Relaxed crystal structures

Sm2Al2O5(OH) (Cm), no spin, relaxed in r2SCAN:
{"group": "Cm", "cell": {"a": 7.448, "b": 7.603, "c": 5.283, "beta": 133.7}, "sites": [["Sm", "2a", 0, 0, 0], ["Sm", "2a", 0.4757, 0, 0.008], ["Al", "4b", 0.4804, 0.2597, 0.4861], ["O", "2a", 0.0243, 0, 0.4786], ["O", "2a", 0.4317, 0, 0.4858], ["O", "4b", 0.2304, 0.2326, 0.9882], ["O", "4b", 0.2297, 0.2977, 0.4877], ["H", "2a", 0.6402, 0, 0.7852]]}

SmScO3 (R-3c), relaxed in r2SCAN:
{"group": "R-3c", "cell": {"a": 5.695, "c": 13.607}, "sites": [["Sm", "6a", 0, 0, 0.25], ["Sc", "6b", 0, 0, 0], ["O", "18e", 0.6018, 0, 0.25]]}

Sm2MgSiO6 (R-3), relaxed in r2SCAN:
{"group": "R-3", "cell": {"a": 5.342, "c": 12.784}, "sites": [["Sm", "6c", 0, 0, 0.2517], ["Mg", "3a", 0, 0, 0], ["Si", "3b", 0, 0, 0.5], ["O", "18f", 0.5508, 0.976, 0.2465]]}

SmAlO3 (Imma), relaxed in r2SCAN:
{"group": "Imma", "cell": {"a": 5.255, "b": 7.453, "c": 5.308}, "sites": [["Sm", "4e", 0, 0.25, 0.9931], ["Al", "4b", 0, 0, 0.5], ["O", "4e", 0, 0.25, 0.4302], ["O", "8g", 0.25, 0.9623, 0.25]]}
